Relaxed crystal structures

Yb2RuH6 (Fm-3m), relaxed in r2SCAN+rVV10:
{"group": "Fm-3m", "cell": {"a": 7.086}, "sites": [["Yb", "8c", 0.25, 0.25, 0.25], ["Ru", "4a", 0, 0, 0], ["H", "24e", 0.2423, 0, 0]]}

Ba2RuH6 (Fm-3m), relaxed in r2SCAN+rVV10:
{"group": "Fm-3m", "cell": {"a": 7.984}, "sites": [["Ba", "8c", 0.25, 0.25, 0.25], ["Ru", "4a", 0, 0, 0], ["H", "24e", 0.2165, 0, 0]]}

Ca2RuH6 (Fm-3m), relaxed in r2SCAN+rVV10:
{"group": "Fm-3m", "cell": {"a": 7.154}, "sites": [["Ca", "8c", 0.25, 0.25, 0.25], ["Ru", "4a", 0, 0, 0], ["H", "24e", 0.2382, 0, 0]]}

Ra2RuH6 (Fm-3m), relaxed in r2SCAN+rVV10:
{"group": "Fm-3m", "cell": {"a": 8.202}, "sites": [["Ra", "8c", 0.25, 0.25, 0.25], ["Ru", "4a", 0, 0, 0], ["H", "24e", 0.2111, 0, 0]]}

K2CaRuH6 (Fm-3m), relaxed in r2SCAN+rVV10:
{"group": "Fm-3m", "cell": {"a": 7.965}, "sites": [["K", "8c", 0.25, 0.25, 0.25], ["Ca", "4b", 0.5, 0.5, 0.5], ["Ru", "4a", 0, 0, 0], ["H", "24e", 0.218, 0, 0]]}

Ba2Ru (Fm-3m), relaxed in r2SCAN+rVV10:
{"group": "Fm-3m", "cell": {"a": 7.366}, "sites": [["Ba", "8c", 0.25, 0.25, 0.25], ["Ru", "4a", 0, 0, 0]]}

Ba2Ru (Fm-3m), no spin, relaxed in r2SCAN+rVV10:
{"group": "Fm-3m", "cell": {"a": 7.366}, "sites": [["Ba", "8c", 0.25, 0.25, 0.25], ["Ru", "4a", 0, 0, 0]]}

Ru2TiSi (Fm-3m), relaxed in r2SCAN+rVV10:
{"group": "Fm-3m", "cell": {"a": 5.947}, "sites": [["Ru", "8c", 0.25, 0.25, 0.25], ["Ti", "4a", 0, 0, 0], ["Si", "4b", 0.5, 0.5, 0.5]]}

Ra2RuH6 (P-3m1), relaxed in r2SCAN+rVV10:
{"group": "P-3m1", "cell": {"a": 5.48, "c": 4.928}, "sites": [["Ra", "2d", "1/3", "2/3", 0.7192], ["Ru", "1a", 0, 0, 0], ["H", "6i", 0.1516, 0.8484, 0.198]]}

Ra2RuH6 (P63mc), relaxed in r2SCAN+rVV10:
{"group": "P6_3mc", "cell": {"a": 5.644, "c": 9.566}, "sites": [["Ra", "2b", "1/3", "2/3", 0.614], ["Ra", "2a", 0, 0, 0.3814], ["Ru", "2b", "1/3", "2/3", 0.2412], ["H", "6c", 0.4763, 0.5237, 0.3443], ["H", "6c", 0.1842, 0.8158, 0.1382]]}
